Relaxed crystal structures

RbLiZrF6 (P4/nmm), relaxed in r2SCAN:
{"group": "P4/nmm", "origin": 2, "cell": {"a": 5.628, "c": 9.068}, "sites": [["Rb", "2a", 0.75, 0.25, 0], ["Zr", "2c", 0.25, 0.25, 0.2783], ["Li", "2c", 0.25, 0.25, 0.7026], ["F", "2c", 0.25, 0.25, 0.0489], ["F", "2c", 0.25, 0.25, 0.4959], ["F", "8j", 0.5015, 0.5015, 0.2508]]}

KLiZrF6 (P4/nmm), relaxed in r2SCAN:
{"group": "P4/nmm", "origin": 2, "cell": {"a": 5.625, "c": 8.52}, "sites": [["K", "2a", 0.75, 0.25, 0], ["Zr", "2c", 0.25, 0.25, 0.271], ["Li", "2c", 0.25, 0.25, 0.7252], ["F", "2c", 0.25, 0.25, 0.0268], ["F", "2c", 0.25, 0.25, 0.5021], ["F", "8j", 0.5009, 0.5009, 0.2394]]}

RbNaZrF6 (P4/nmm), relaxed in r2SCAN:
{"group": "P4/nmm", "origin": 2, "cell": {"a": 6.065, "c": 8.719}, "sites": [["Rb", "2a", 0.75, 0.25, 0], ["Zr", "2c", 0.25, 0.25, 0.2571], ["Na", "2c", 0.25, 0.25, 0.7368], ["F", "2c", 0.25, 0.25, 0.0176], ["F", "2c", 0.25, 0.25, 0.4823], ["F", "8j", 0.4838, 0.4838, 0.2307]]}

KNaZrF6 (P4/nmm), relaxed in r2SCAN:
{"group": "P4/nmm", "origin": 2, "cell": {"a": 6.007, "c": 8.605}, "sites": [["K", "2a", 0.75, 0.25, 0], ["Zr", "2c", 0.25, 0.25, 0.2505], ["Na", "2c", 0.25, 0.25, 0.7375], ["F", "2c", 0.25, 0.25, 0.0099], ["F", "2c", 0.25, 0.25, 0.4792], ["F", "8j", 0.4855, 0.4855, 0.2218]]}

RbNaZrF6 (Cmcm), relaxed in r2SCAN:
{"group": "Cmcm", "cell": {"a": 5.967, "b": 16.739, "c": 6.094}, "sites": [["Rb", "4c", 0, 0.7473, 0.25], ["Zr", "4c", 0, 0.387, 0.25], ["Na", "4c", 0, 0.1204, 0.25], ["F", "4c", 0, 0.2605, 0.25], ["F", "4c", 0, 0.5028, 0.25], ["F", "16h", 0.2406, 0.371, 0.0202]]}

RbLiZrF6 (Cmcm), relaxed in r2SCAN:
{"group": "Cmcm", "cell": {"a": 5.693, "b": 17.195, "c": 5.69}, "sites": [["Rb", "4c", 0, 0.7491, 0.25], ["Zr", "4c", 0, 0.3887, 0.25], ["Li", "4c", 0, 0.1368, 0.25], ["F", "4c", 0, 0.2624, 0.25], ["F", "4c", 0, 0.5004, 0.25], ["F", "16h", 0.2515, 0.3704, 0.0036]]}

KLiZrF6 (Cmcm), relaxed in r2SCAN:
{"group": "Cmcm", "cell": {"a": 5.631, "b": 16.839, "c": 5.619}, "sites": [["K", "4c", 0, 0.7492, 0.25], ["Zr", "4c", 0, 0.3874, 0.25], ["Li", "4c", 0, 0.1413, 0.25], ["F", "4c", 0, 0.2592, 0.25], ["F", "4c", 0, 0.5018, 0.25], ["F", "16h", 0.2528, 0.3666, 0.0022]]}

RbCdZrF7 (P21/m), relaxed in r2SCAN:
{"group": "P2_1/m", "cell": {"a": 5.863, "b": 6.084, "c": 8.393, "beta": 103.86}, "sites": [["Rb", "2e", 0.7451, 0.25, 0.0027], ["Zr", "2e", 0.3438, 0.25, 0.2975], ["Cd", "2e", 0.1568, 0.25, 0.7288], ["F", "2e", 0.2598, 0.25, 0.0214], ["F", "2e", 0.1455, 0.25, 0.4706], ["F", "2e", 0.5901, 0.25, 0.5013], ["F", "4f", 0.5629, 0.0124, 0.2353], ["F", "4f", 0.0963, 0.0014, 0.2247]]}

BaZrF6 (Cmme), relaxed in r2SCAN:
{"group": "Cmme", "cell": {"a": 7.624, "b": 11.522, "c": 5.459}, "sites": [["Zr", "4a", 0.25, 0, 0], ["Ba", "4g", 0, 0.25, 0.4372], ["F", "8m", 0, 0.0656, 0.1591], ["F", "16o", 0.3077, 0.1266, 0.2481]]}

RbNaZrF6 (P4/nmm), relaxed in PBEsol:
{"group": "P4/nmm", "origin": 2, "cell": {"a": 6.087, "c": 8.758}, "sites": [["Rb", "2a", 0.75, 0.25, 0], ["Zr", "2c", 0.25, 0.25, 0.2538], ["Na", "2c", 0.25, 0.25, 0.7333], ["F", "2c", 0.25, 0.25, 0.0166], ["F", "2c", 0.25, 0.25, 0.4776], ["F", "8j", 0.4825, 0.4825, 0.2286]]}
